Relaxed point defects in AgSSr2F3 (P4/nmm)

Each is one defect in a periodic cell, named by the atoms that it adds and removes. Nearby atoms may have rearranged, and its site needn't be the most stable one. Unless it was free, the lattice is the bulk crystal's, which may come from another functional.

One interstitial Sr atom (Ag16F48S16Sr33, charge +2), relaxed in r2SCAN:
113
Lattice="8.154 8.154 0 -8.154 8.154 0 0 0 14.9076" pbc="T T T"
Ag -2.942 3.025 0.01
Ag -7.101 7.324 0.009
Ag -4.367 8.231 0.049
Ag 6.095 8.23 0.001
Ag -0.407 4.534 0.078
Ag 1.17 11.187 0.106
Ag -0.917 13.381 0.114
Ag -1.728 9.812 0.261
Sr 2.725 3.033 0.588
S 1.065 13.292 1.731
S -3.017 5.099 1.786
S -3.1 13.019 1.819
S -7.108 9.162 1.91
S 1.066 9.191 1.862
S 5.047 9.235 1.872
S -3.338 9.286 1.939
S 1.076 5.031 1.99
Sr -1.02 3.047 3.249
Sr -5.097 7.106 3.239
Sr -1.001 7.141 3.22
Sr 3.094 7.159 3.221
Sr 3.072 11.245 3.164
Sr -0.963 11.263 3.221
Sr -0.994 15.297 3.207
Sr -5.046 11.232 3.669
F -1.008 1.015 4.612
F -3.057 3.082 4.576
F -5.074 5.092 4.587
F -1.006 5.114 4.598
F -7.129 7.14 4.601
F -3.031 7.138 4.594
F 5.13 7.149 4.579
F 1.034 7.156 4.591
F -1.008 9.191 4.559
F 3.079 9.203 4.569
F 1.054 11.242 4.57
F -0.985 13.28 4.589
F 0.981 3.07 4.702
F 3.094 5.189 4.703
F -5.079 9.114 4.711
F -2.943 11.234 4.71
Sr -3.038 5.106 6.033
Sr 1.04 9.206 5.998
Sr 5.11 9.203 6.016
Sr 1.054 13.264 6.031
Sr 1.007 5.15 6.081
Sr -2.998 9.148 6.085
Sr -7.145 9.156 6.085
Sr -2.987 13.311 6.09
F 3.088 5.129 7.45
F 3.071 9.227 7.425
F 1.057 11.231 7.443
F -1.011 1.044 7.475
F -3.033 3.075 7.454
F 1.041 3.077 7.467
F -5.07 5.112 7.455
F -1.01 5.121 7.477
F -7.102 7.138 7.473
F -3.025 7.131 7.478
F 1.023 7.184 7.451
F 5.139 7.185 7.457
F -5.069 9.18 7.469
F -0.974 9.186 7.459
F -3.018 11.232 7.465
F -0.968 13.291 7.477
Sr 3.064 7.217 8.822
Sr -1.003 3.079 8.889
Sr -5.066 7.129 8.894
Sr -0.997 7.156 8.907
Sr -5.069 11.222 8.873
Sr -0.954 11.231 8.866
Sr 3.091 11.246 8.879
Sr -0.959 15.341 8.89
F 3.051 5.186 10.192
F 5.118 7.28 10.245
F -3.033 3.089 10.336
F 1.037 3.066 10.284
F -1.013 5.111 10.327
F -7.102 7.132 10.342
F -3.033 7.134 10.336
F 1.058 7.187 10.307
F -5.05 9.162 10.274
F -0.97 9.212 10.313
F 3.105 9.22 10.324
F -2.979 11.25 10.265
F 1.064 11.248 10.337
F -0.944 13.285 10.314
F -0.979 1.051 10.358
F -5.072 5.101 10.351
Sr 5.093 5.232 11.428
Sr 1.052 5.115 11.629
Sr -3.051 5.102 11.726
Sr -7.062 9.183 11.671
Sr -3.024 9.193 11.652
Sr 1.09 9.218 11.673
Sr 5.127 9.247 11.718
Sr 1.068 13.249 11.759
S 3.095 3.137 12.771
S -0.963 3.103 13.041
S -5.15 7.115 13.033
S 3.091 7.141 13.045
S -0.962 7.17 12.974
S -0.991 15.23 13.107
S -0.749 11.116 13.218
S 3.15 11.212 13.24
Ag -2.967 11.753 13.891
Ag 4.526 6.1 14.758
Ag 0.264 8.168 14.777
Ag -0.058 1.825 14.859
Ag -4.985 5.213 14.906
Ag 1.892 6.101 14.903
Ag -2.272 6.477 14.861
Ag 3.141 9.016 14.904

F in place of one S atom (Ag16F49S15Sr32, charge +1), loosely relaxed in r2SCAN:
112
Lattice="8.154 8.154 0 -8.154 8.154 0 0 0 14.9076" pbc="T T T"
Ag -2.972 3.302 0
Ag -1.376 9.083 0.007
Ag 3.426 9.076 0.004
Ag -3.137 11.448 0.001
Ag -0.78 13.057 0.016
Ag 2.835 13.073 0.023
S 1.015 13.597 1.73
S -3.096 5.121 1.835
S 1.017 5.249 1.845
S -3.143 9.253 1.835
S 1.016 9.266 1.791
S 5.182 9.251 1.835
S -3.029 13.276 1.829
F 1.011 1.79 2.144
Sr -0.939 3.098 3.134
Sr 2.971 3.099 3.131
Sr -1.019 7.183 3.144
Sr 3.054 7.182 3.141
Sr -1.048 11.256 3.14
Sr 3.08 11.254 3.141
Sr -5.055 7.156 3.164
Sr 7.089 7.156 3.166
F -0.997 1.042 4.541
F -7.137 7.196 4.527
F -5.124 9.197 4.539
F 1.016 11.272 4.525
F -3.037 3.091 4.566
F 1.015 3.11 4.647
F -5.1 5.133 4.568
F -1.008 5.145 4.566
F 3.04 5.146 4.566
F -3.052 7.16 4.578
F 1.016 7.195 4.573
F 5.084 7.161 4.578
F -1.035 9.226 4.556
F 3.067 9.224 4.556
F -3.087 11.247 4.564
F -1.023 13.286 4.568
Sr 1.017 1.049 6.011
Sr -3.045 5.112 6.001
Sr 1.016 5.148 6.016
Sr 5.08 5.113 6
Sr -3.069 9.207 5.992
Sr 1.016 9.219 5.988
Sr 5.104 9.206 5.993
Sr 1.015 13.288 5.992
F -5.097 5.108 7.449
F -7.136 7.152 7.447
F -5.099 9.185 7.449
F -1.026 9.194 7.446
F 3.058 9.193 7.445
F 1.016 11.245 7.443
F -1.02 1.031 7.451
F -3.056 3.075 7.461
F 1.017 3.082 7.477
F -1.022 5.113 7.466
F 3.055 5.114 7.464
F -3.059 7.156 7.453
F 1.017 7.18 7.462
F 5.092 7.156 7.454
F -3.064 11.23 7.46
F -1.024 13.263 7.45
Sr -1.017 3.068 8.891
Sr 3.054 3.068 8.89
Sr -5.092 7.138 8.884
Sr -1.02 7.149 8.888
Sr 3.057 7.149 8.889
Sr 7.13 7.139 8.883
Sr -1.02 11.224 8.884
Sr 3.056 11.224 8.884
F -3.056 7.129 10.345
F 1.02 7.133 10.348
F 5.096 7.13 10.346
F -5.085 9.179 10.329
F -1.012 9.184 10.336
F 3.052 9.184 10.337
F 7.127 9.178 10.332
F 1.019 11.213 10.339
F 1.019 15.267 10.328
F -3.055 3.058 10.351
F 1.02 3.06 10.356
F -5.092 5.101 10.35
F -1.018 5.096 10.358
F 3.06 5.097 10.356
F -3.06 11.214 10.35
F -1.022 13.256 10.352
Sr -3.057 5.086 11.741
Sr 1.023 5.098 11.742
Sr -7.131 9.145 11.703
Sr -3.042 9.171 11.734
Sr 1.02 9.169 11.743
Sr 5.081 9.17 11.735
Sr -3.059 13.239 11.742
Sr 1.021 13.23 11.749
S -1.013 7.146 13.149
S -5.1 7.157 13.138
S 7.139 7.157 13.144
S -0.979 2.985 13.21
S 3.052 7.146 13.153
S -5.129 11.14 13.209
S -1.033 11.214 13.163
S 3.075 11.218 13.163
Ag -7.13 7.199 14.735
Ag 1.039 2.356 14.791
Ag -2.834 6.561 14.793
Ag 4.918 6.573 14.782
Ag -4.592 8.867 14.842
Ag 6.65 8.897 14.839
Ag 1.033 10.779 14.755
Ag -0.509 4.843 14.868
Ag 2.575 4.863 14.869
Ag 1.018 7.386 14.898

F in place of one Ag atom (Ag15F49S16Sr32, charge -2), loosely relaxed in r2SCAN:
112
Lattice="8.154 8.154 0 -8.154 8.154 0 0 0 14.9076" pbc="T T T"
Ag 1.254 2.724 0.001
Ag 1.089 7.099 0.017
Ag -3.609 7.724 0.014
Ag -3.619 10.613 0.018
Ag 1.095 11.246 0.02
Ag 3.082 4.965 0.098
Ag -5.072 5.232 0.101
S -2.317 9.171 1.502
S 0.526 1.02 1.697
S 0.992 5.077 1.722
S 0.991 13.268 1.722
S -3.065 5.098 1.76
S 5.088 5.094 1.761
S 1.193 9.172 1.77
S 4.997 9.174 1.761
F -4.925 9.179 2.128
Sr -1.088 3.052 3.087
Sr -0.973 7.127 3.083
Sr 3.054 7.141 3.104
Sr 7.066 7.142 3.09
Sr -0.972 11.218 3.083
Sr 3.054 11.207 3.103
Sr 2.993 3.035 3.161
Sr -5.165 7.163 3.157
F -3.059 7.158 4.533
F -3.056 11.191 4.535
F 0.959 3.055 4.578
F -1.03 5.104 4.566
F 3.043 5.108 4.594
F 1.022 7.134 4.572
F 5.074 7.136 4.583
F -1.008 9.172 4.578
F 3.057 9.174 4.596
F 7.09 9.176 4.603
F 1.023 11.213 4.572
F 5.073 11.214 4.582
F -1.028 13.244 4.566
F 3.043 13.242 4.591
F 0.96 15.298 4.579
F -5.139 9.176 4.762
Sr 0.97 1.022 6.028
Sr -3.063 5.112 5.975
Sr 1.004 5.097 5.989
Sr -3.055 9.173 6.002
Sr 1.018 9.173 5.988
Sr 5.081 9.174 6.001
Sr -3.062 13.237 5.976
Sr 1.005 13.252 5.988
F -3.057 3.072 7.446
F -1.028 5.1 7.45
F 1.017 7.132 7.444
F 5.1 7.122 7.446
F 1.016 11.216 7.443
F -1.026 13.248 7.45
F 1.009 3.066 7.466
F -5.102 5.109 7.451
F 3.054 5.084 7.451
F -3.06 7.135 7.452
F -5.107 9.174 7.525
F -1.015 9.173 7.465
F 3.052 9.174 7.459
F 7.106 9.175 7.489
F -3.059 11.212 7.452
F 1.009 15.285 7.466
Sr -1.026 3.065 8.922
Sr 3.055 3.056 8.924
Sr -5.099 7.137 8.925
Sr -1.017 7.131 8.913
Sr 3.068 7.123 8.896
Sr 7.129 7.129 8.922
Sr -1.017 11.215 8.913
Sr 3.066 11.223 8.897
F -1.014 1.02 10.341
F 1.019 3.048 10.345
F -5.088 5.095 10.33
F -1.019 5.095 10.321
F 3.066 5.096 10.331
F -7.135 7.144 10.345
F -3.059 7.145 10.337
F 1.041 7.13 10.294
F 5.092 7.131 10.324
F -1.016 9.172 10.33
F 3.082 9.172 10.309
F -3.058 11.201 10.337
F 1.041 11.213 10.293
F 5.091 11.215 10.325
F -1.018 13.252 10.32
F -5.095 9.174 10.377
Sr 1.056 9.172 11.748
Sr 1.006 1.019 11.815
Sr -3.053 5.093 11.803
Sr 1.026 5.102 11.798
Sr -3.039 9.173 11.792
Sr 5.103 9.173 11.788
Sr 1.027 13.244 11.797
Sr -3.052 13.253 11.803
S -0.95 7.074 13.04
S -0.95 11.273 13.039
S -1.041 3.094 13.118
S 3.042 3.096 13.103
S -5.111 7.096 13.104
S 3.072 7.13 13.111
S 3.071 11.214 13.111
S -1.04 15.254 13.119
Ag -0.807 9.176 14.487
Ag 6.988 9.179 14.724
Ag 3.096 9.169 14.845
Ag -3.082 3.133 14.89
Ag -1.123 5.246 14.892
Ag 5.079 7.059 14.889
Ag -6.916 7.46 14.903
Ag -1.128 13.09 14.895

F in place of one Ag atom (Ag15F49S16Sr32, charge -1, atomic moments summing to 0.8 μB), relaxed in r2SCAN:
112
Lattice="8.154 8.154 0 -8.154 8.154 0 0 0 14.9076" pbc="T T T"
Ag -0.992 5.272 0.021
Ag -4.013 10.189 0.039
Ag 1.297 11.199 0.05
Ag 3.076 4.817 0.131
Ag -5.167 5.424 0.133
Ag -1.154 12.754 0.079
S 0.283 1.004 1.338
S 1.035 5.078 1.741
S 1.125 9.179 1.745
S 0.999 13.268 1.745
S -3.033 5.113 1.765
S -2.727 9.146 1.79
S 5.064 9.2 1.838
S -3.03 13.264 1.78
F -5.61 9.225 2.153
Sr -1.033 3.084 3.117
Sr -0.932 7.141 3.112
Sr 3.1 7.141 3.101
Sr 7.109 7.116 3.121
Sr -4.984 7.207 3.137
Sr -0.944 11.196 3.128
Sr 3.096 11.235 3.118
Sr -4.994 11.21 3.191
F 1.049 3.036 4.525
F -7.098 7.181 4.503
F -0.993 1.026 4.565
F -3.038 3.075 4.582
F -5.057 5.121 4.565
F -0.983 5.104 4.567
F 3.096 5.116 4.588
F 1.078 7.135 4.563
F 5.112 7.136 4.586
F -2.968 7.151 4.579
F -0.949 9.173 4.593
F 3.095 9.183 4.562
F -2.965 11.215 4.591
F 1.073 11.225 4.565
F -0.985 13.252 4.571
F -5.009 9.191 4.734
Sr -3.024 5.112 5.996
Sr 1.046 5.089 5.984
Sr -7.107 9.178 6.004
Sr -2.984 9.178 6.046
Sr 1.072 9.178 5.995
Sr 5.126 9.18 5.99
Sr -3.02 13.256 6.01
Sr 1.053 13.282 5.97
F -3.036 3.068 7.444
F 1.033 3.063 7.45
F -5.075 5.121 7.443
F -7.12 7.142 7.446
F 1.037 7.127 7.442
F 3.088 9.174 7.447
F 1.04 11.235 7.428
F -1 1.025 7.456
F -0.99 5.102 7.452
F 3.077 5.086 7.455
F -3.033 7.137 7.471
F 5.115 7.137 7.453
F -5.07 9.18 7.513
F -0.956 9.179 7.479
F -3.032 11.222 7.473
F -0.984 13.259 7.451
Sr -1.007 3.071 8.913
Sr -5.089 7.149 8.925
Sr -0.998 7.138 8.917
Sr 3.062 7.125 8.896
Sr -5.093 11.211 8.926
Sr -0.991 11.221 8.918
Sr 3.069 11.232 8.882
Sr -1.004 15.292 8.916
F -1.013 1.033 10.319
F -3.063 3.083 10.31
F -5.094 5.102 10.326
F -1.016 5.109 10.335
F 3.052 5.097 10.348
F -7.129 7.15 10.348
F 1.032 7.132 10.336
F 5.088 7.121 10.31
F -3.049 7.158 10.341
F -1.012 9.175 10.342
F 3.047 9.177 10.29
F -3.054 11.207 10.332
F 1.049 11.222 10.313
F -1.013 13.254 10.327
F 1.019 3.064 10.358
F -5.104 9.181 10.381
Sr 5.069 9.181 11.696
Sr 1.003 1.022 11.825
Sr -3.069 5.131 11.777
Sr 1.006 5.113 11.804
Sr -3.049 9.185 11.783
Sr 1.032 9.184 11.778
Sr -3.055 13.229 11.776
Sr 1.027 13.252 11.793
S 7.047 7.154 13.041
S -0.97 11.232 13.029
S -1.099 3.1 13.099
S 3.013 3.076 13.113
S 3.045 7.128 13.126
S -0.997 7.153 13.143
S 3.057 11.188 13.087
S -5.124 7.123 13.155
Ag 5.094 6.741 14.747
Ag 6.478 9.189 14.682
Ag 0.923 2.979 14.809
Ag -3.201 3.416 14.792
Ag -3.132 7.412 14.795
Ag 3.376 9.113 14.849
Ag -1.002 9.469 14.834
Ag 0.774 15.275 14.79
Ag 1.107 7.255 14.901

F in place of one Sr atom (Ag16F49S16Sr31, charge -3), loosely relaxed in r2SCAN:
112
Lattice="8.154 8.154 0 -8.154 8.154 0 0 0 14.9076" pbc="T T T"
Ag -3.076 6.673 -0.001
Ag 5.08 6.681 0
Ag 0.99 7.565 0.022
S 1.016 1.047 1.773
S -3.046 5.123 1.944
S 5.08 5.126 1.947
S 1.013 5.179 1.892
S -3.046 9.205 1.901
S 1.02 9.208 1.918
S 5.077 9.207 1.9
S 1.013 13.237 1.877
Sr -1.019 3.085 3.115
Sr 3.047 3.088 3.118
Sr -5.116 7.148 3.141
Sr 7.145 7.148 3.14
Sr -1.032 7.172 3.156
Sr 3.056 7.173 3.158
Sr -1.015 11.251 3.184
Sr 3.041 11.251 3.189
F -1.037 1.051 4.546
F 1.012 3.101 4.541
F -5.093 9.205 4.543
F -3.047 3.086 4.605
F -5.123 5.13 4.618
F -1.003 5.123 4.595
F 3.025 5.126 4.595
F -7.141 7.152 4.569
F -3.066 7.17 4.608
F 1.01 7.154 4.605
F 5.093 7.171 4.607
F -1.035 9.198 4.619
F 3.059 9.196 4.622
F -3.08 11.244 4.605
F 1.011 11.24 4.627
F -1.007 13.283 4.617
Sr 1.013 1.072 5.954
Sr -3.041 5.128 6.007
Sr 1.01 5.116 6.024
Sr 5.062 5.134 6.007
Sr -3.072 9.214 6.046
Sr 1.012 9.171 6.017
Sr 5.095 9.211 6.049
Sr 1.011 13.281 6.168
F -1.005 1.062 7.39
F 1.012 3.086 7.395
F -4.991 5.142 7.412
F -7.142 7.27 7.372
F -5.125 9.216 7.383
F 1.011 11.116 7.405
F -1.145 13.302 7.409
F -3.087 3.094 7.484
F -1.025 5.138 7.476
F 3.042 5.144 7.474
F -3.058 7.176 7.483
F 1.008 7.155 7.489
F 5.078 7.18 7.488
F -1.026 9.213 7.5
F 3.045 9.211 7.503
F -3.045 11.252 7.482
Sr -1.024 3.059 8.925
Sr 3.049 3.065 8.917
Sr -5.199 7.149 8.937
Sr -1.044 7.176 8.936
Sr 3.063 7.177 8.938
Sr -0.933 11.36 8.946
Sr 2.954 11.351 8.945
Sr -0.923 15.301 8.943
F 0.995 13.208 8.971
F -4.796 9.202 10.129
F 6.833 9.198 10.144
F 1.016 3.301 10.176
F -3.107 3.139 10.379
F -1.042 5.138 10.379
F 3.062 5.142 10.381
F -3.021 7.132 10.396
F 1.008 7.133 10.384
F 5.039 7.14 10.397
F -7.134 7.329 10.383
F -1.018 9.21 10.378
F 3.035 9.209 10.384
F -3.026 11.302 10.381
F -4.963 5.163 10.453
F 1.01 11.125 10.516
F -1.169 13.325 10.463
Sr 1.014 13.417 11.544
Sr -3.101 9.217 11.735
Sr 5.124 9.216 11.74
Sr 1.009 5.034 11.76
Sr -3.015 5.134 11.823
Sr 5.036 5.142 11.825
Sr 1.006 9.144 11.831
S -1.114 3.137 13.234
S 3.133 3.135 13.231
S -4.992 7.134 13.232
S 7.014 7.132 13.233
S -0.999 7.158 13.236
S 3.017 7.162 13.239
S -1.022 11.223 13.234
S 3.038 11.22 13.235
Ag 1.008 2.521 14.601
Ag -7.143 7.73 14.575
Ag -0.511 13.341 14.814
Ag 2.524 13.33 14.806
Ag -3.135 3.56 14.9
Ag -0.575 5.046 14.891
Ag 2.582 5.055 14.881
Ag -4.626 9.204 14.858
Ag -1.501 9.188 14.857
Ag 3.489 9.188 14.878
Ag 6.645 9.201 14.852
Ag 0.992 10.797 14.887
Ag -3.013 11.725 14.899

S in place of one F atom (Ag16F47S17Sr32, charge -1), loosely relaxed in r2SCAN:
112
Lattice="8.154 8.154 0 -8.154 8.154 0 0 0 14.9076" pbc="T T T"
Ag -5.095 9.167 0.1
S 0.931 1.017 1.658
S -3.041 5.046 1.708
S 1.003 5.142 1.709
S 5.115 5.143 1.709
S -2.969 9.173 1.659
S 1.044 9.171 1.744
S 5.071 9.172 1.744
S 1 13.199 1.708
Sr 3.058 3.259 3.044
Sr -5.096 6.927 3.043
Sr -1.026 3.055 3.117
Sr -1.013 7.135 3.118
Sr 7.129 7.136 3.121
Sr 3.056 7.169 3.113
Sr -1.014 11.208 3.118
Sr 3.059 11.172 3.113
F -1.019 5.095 4.548
F -2.934 7.021 4.546
S -5.099 9.172 4.488
F -1.02 13.248 4.549
F 0.896 15.178 4.548
F 0.89 3.166 4.553
F 3.056 5.179 4.571
F 1.023 7.144 4.555
F 5.09 7.144 4.555
F -0.98 9.17 4.561
F 3.058 9.172 4.567
F 7.096 9.174 4.561
F 1.024 11.2 4.554
F 5.093 11.2 4.555
F -2.933 11.317 4.551
F 3.059 13.161 4.571
Sr -3.052 5.098 6.002
Sr 1.013 5.094 6.003
Sr 1.03 9.172 6.003
Sr 5.085 9.173 6.004
Sr -3.052 13.246 6.002
Sr 1.013 13.252 6.002
Sr 0.909 1.021 6.088
Sr -2.947 9.171 6.086
F 0.988 3.077 7.5
F -5.097 5.099 7.466
F -1.02 5.096 7.469
F 3.058 5.093 7.466
F -3.029 7.116 7.497
F 1.026 7.132 7.46
F 5.089 7.132 7.46
F -0.924 9.171 7.531
F 3.058 9.173 7.458
F 7.038 9.174 7.532
F -3.029 11.226 7.498
F 1.025 11.212 7.46
F 5.088 11.214 7.46
F -1.02 13.249 7.47
F 0.988 15.272 7.498
F -5.101 9.173 7.626
Sr -1.032 3.066 8.932
Sr -5.097 7.137 8.92
Sr -1.009 7.126 8.931
Sr 3.058 7.129 8.904
Sr 7.122 7.126 8.932
Sr -5.097 11.208 8.921
Sr -1.009 11.219 8.931
Sr 3.057 11.216 8.904
F 1.029 7.132 10.347
F 5.085 7.133 10.347
F 3.057 9.172 10.339
F 1.029 11.213 10.347
F 5.084 11.214 10.347
F -1.019 1.019 10.368
F 1.015 3.055 10.368
F -1.02 5.096 10.358
F 3.057 5.103 10.355
F -3.056 7.136 10.366
F -5.096 9.172 10.42
F -1.021 9.172 10.368
F -3.055 11.209 10.367
F -1.019 13.249 10.358
F 3.057 13.243 10.355
F 1.016 15.289 10.366
Sr 1.017 1.018 11.801
Sr -3.063 5.097 11.782
Sr 1.023 5.095 11.782
Sr 5.091 5.095 11.781
Sr -3.057 9.172 11.802
Sr 1.022 9.172 11.775
Sr 5.092 9.173 11.775
Sr 1.024 13.25 11.783
S -1.039 3.066 13.109
S -1.001 7.125 13.11
S 3.058 7.145 13.122
S 7.115 7.124 13.109
S -1 11.22 13.109
S 3.057 11.199 13.122
S 3.058 3.067 13.151
S -5.097 7.124 13.151
Ag -1 1.015 14.87
Ag 1.032 3.068 14.881
Ag -1.017 5.093 14.872
Ag 3.059 5.132 14.882
Ag -3.068 7.115 14.883
Ag 1.003 7.164 14.875
Ag 5.112 7.165 14.876
Ag -1.037 9.171 14.871
Ag 3.057 9.173 14.894
Ag -3.069 11.223 14.881
Ag 1.002 11.178 14.875
Ag 5.114 11.177 14.875
Ag -1.021 13.247 14.872
Ag 3.058 13.208 14.882
Ag 1.03 15.268 14.882

S in place of one Ag atom (Ag15F48S17Sr32, charge +1), relaxed in r2SCAN:
112
Lattice="8.154 8.154 0 -8.154 8.154 0 0 0 14.9076" pbc="T T T"
S -4.662 9.685 0.743
S -6.586 9.14 1.549
S 1.021 5.002 1.847
S 0.925 9.145 1.845
S -3.031 5.085 1.854
S -3.043 9.029 1.897
S 5.181 9.119 1.856
S -3.042 13.205 1.857
S 1.02 13.22 1.873
Sr 3.062 7.111 3.141
Sr 3.066 11.178 3.142
Sr -1.037 3.077 3.155
Sr -5.063 6.991 3.215
Sr -0.962 7.031 3.183
Sr -0.995 11.217 3.181
Sr -1.051 15.186 3.163
Sr 3.084 3.151 3.254
F -0.965 0.982 4.477
F -5.083 9.14 4.525
F -1.036 9.132 4.544
F 3.066 9.147 4.549
F 1.023 15.274 4.538
F 1.016 3.031 4.567
F -1.005 5.05 4.614
F 3.059 5.131 4.632
F -3.029 7.089 4.585
F 1.035 7.108 4.586
F 5.105 7.102 4.58
F -3.035 11.21 4.607
F 1.028 11.188 4.583
F 5.111 11.193 4.574
F -1.013 13.225 4.614
F 3.063 13.178 4.616
Sr -3.052 5.066 6.036
Sr 1.018 5.082 6.042
Sr -7.124 9.151 5.995
Sr -3.055 9.151 6.006
Sr 1.016 9.157 5.999
Sr 5.11 9.153 5.981
Sr -3.051 13.242 6.048
Sr 1.02 13.227 6.027
F -5.097 9.164 7.443
F 3.062 9.169 7.429
F 7.141 9.162 7.426
F 1.019 15.278 7.446
F 1.018 3.036 7.452
F -1.022 5.093 7.476
F 3.057 5.088 7.467
F -3.063 7.123 7.459
F 1.004 7.131 7.462
F 5.098 7.135 7.458
F -1.022 9.167 7.455
F -3.062 11.193 7.467
F 1.008 11.193 7.463
F 5.094 11.184 7.455
F -1.016 13.238 7.478
F 3.057 13.242 7.463
Sr -1.03 3.051 8.887
Sr -5.099 7.131 8.894
Sr -1.039 7.144 8.908
Sr 3.045 7.146 8.877
Sr -5.102 11.204 8.899
Sr -1.033 11.194 8.91
Sr 3.046 11.199 8.883
Sr -1.021 15.284 8.888
F 0.995 3.065 10.322
F -1.046 5.098 10.343
F 3.034 5.123 10.299
F 5.086 7.148 10.328
F 1.004 7.154 10.339
F -5.11 9.17 10.335
F 3.034 9.174 10.332
F 7.125 9.17 10.328
F 5.083 11.213 10.338
F -1.03 13.247 10.35
F 3.041 13.234 10.317
F 1.009 15.288 10.334
F -3.076 7.154 10.351
F -1.056 9.172 10.38
F -3.072 11.203 10.352
F 1.007 11.208 10.353
Sr 1.018 1.029 11.697
Sr -3.095 5.113 11.717
Sr 1.002 5.113 11.71
Sr 5.058 5.107 11.689
Sr 0.997 9.177 11.734
Sr 5.072 9.179 11.704
Sr 1.022 13.253 11.727
Sr -3.12 9.177 11.799
S 2.999 3.188 13.054
S -5.108 7.085 13.149
S -1.068 3.046 13.165
S -1.044 7.144 13.204
S 7.099 7.128 13.163
S 3.065 7.17 13.165
S -1.056 11.185 13.216
S 3.045 11.185 13.175
Ag 0.974 2.739 14.645
Ag -7.207 7.531 14.661
Ag -3.095 11.8 14.69
Ag -3.109 3.554 14.81
Ag 2.582 5.149 14.818
Ag -3.144 6.682 14.786
Ag 1.098 7.601 14.808
Ag 6.655 9.213 14.786
Ag 2.579 13.318 14.84
Ag -0.623 5.209 14.876
Ag 5.08 6.686 14.852
Ag -1.33 9.209 14.898
Ag 3.558 9.193 14.861
Ag 1.12 10.809 14.871
Ag -0.578 13.228 14.859

S in place of one Sr atom (Ag16F48S17Sr31, charge -2), relaxed in r2SCAN:
112
Lattice="8.154 8.154 0 -8.154 8.154 0 0 0 14.9076" pbc="T T T"
Ag 3.264 4.971 0.037
Ag 5.121 7.136 0.008
Ag -0.853 9.403 0.038
Ag -3.8 10.424 0.035
Ag 1.125 11.571 0.011
Ag -1.717 12.426 0.083
Ag -0.821 1.062 0.319
S 5.143 9.159 1.73
S 1.135 5.147 1.841
S -6.98 9.203 1.819
S 1.066 9.182 1.803
S 5.127 5.148 1.91
S -2.927 9.168 1.905
S -2.997 5.095 1.951
S 1.079 13.178 1.987
Sr -0.949 3.075 3.125
Sr -5.042 7.138 3.114
Sr -0.947 7.143 3.133
Sr 3.105 7.155 3.133
Sr 3.119 11.22 3.138
Sr -0.938 15.285 3.123
Sr -5.054 11.231 3.152
Sr -0.943 11.214 3.194
F -0.98 1.028 4.51
F -5.03 9.185 4.549
F -2.991 3.055 4.571
F 1.07 3.103 4.556
F -5.031 5.103 4.593
F -0.955 5.114 4.573
F 3.112 5.126 4.589
F -7.075 7.139 4.551
F -2.995 7.162 4.577
F 1.082 7.156 4.583
F 5.153 7.158 4.566
F -0.952 9.171 4.598
F 3.118 9.181 4.564
F -3.007 11.225 4.59
F 1.092 11.206 4.611
F -0.978 13.263 4.604
Sr -7.087 9.193 5.949
Sr -3.006 5.123 5.99
Sr 1.073 5.123 6.01
Sr -3.019 9.188 6.006
Sr 1.082 9.183 6.015
Sr 5.161 9.185 6
Sr -3.015 13.271 6.014
Sr 1.073 13.276 6.001
F -0.948 1.049 7.328
F -3.027 3.088 7.421
F 1.052 3.076 7.372
F -5.05 5.121 7.434
F -0.975 5.159 7.425
F -7.102 7.17 7.371
F -3.018 7.16 7.446
F -5.071 9.202 7.377
F -0.97 9.203 7.445
F 3.113 9.188 7.446
F -3.027 11.23 7.447
F 1.056 11.227 7.45
F -0.978 13.263 7.441
F 3.099 5.13 7.457
F 5.122 7.148 7.454
F 1.072 7.164 7.469
Sr -0.976 3.103 8.884
Sr 3.043 3.056 8.916
Sr -5.1 7.194 8.901
Sr -0.989 7.182 8.9
Sr 3.113 7.153 8.93
Sr 7.18 7.183 8.909
Sr -0.997 11.24 8.898
Sr 3.105 11.244 8.879
F 6.703 9.239 9.968
F 1.036 15.068 10.146
F 1.023 3.328 10.164
F -4.878 9.201 10.179
F -3.074 3.19 10.335
F -5.029 5.112 10.291
F 3.097 5.136 10.338
F -1.031 5.192 10.301
F -3.014 7.178 10.329
F 1.052 7.178 10.347
F -0.996 9.209 10.342
F 3.059 9.207 10.319
F 1.061 11.204 10.305
F -3.024 11.252 10.318
F -1.037 13.241 10.311
F 5.108 7.112 10.41
Sr 1.014 5.098 11.725
Sr -3.037 5.187 11.724
Sr -3.099 9.217 11.718
Sr 5.114 9.28 11.703
Sr -3.055 13.231 11.742
Sr 1.082 13.265 11.666
Sr 1.045 9.196 11.778
S 7.687 8.494 12.842
S 3.054 3.146 13.111
S -1.095 3.437 13.15
S -0.933 11.206 13.071
S -5.049 7.011 13.193
S 3.121 7.158 13.193
S -0.978 7.295 13.203
S 3.049 11.211 13.177
S -0.932 14.662 13.387
Ag -6.249 9.122 14.153
Ag -3.212 7.63 14.823
Ag 5.162 10.906 14.766
Ag 0.759 3.505 14.861
Ag -4.551 5.091 14.898
Ag -1.512 5.324 14.869
Ag 0.964 6.881 14.87
Ag 2.833 9.125 14.888
Ag 1.157 14.594 14.903
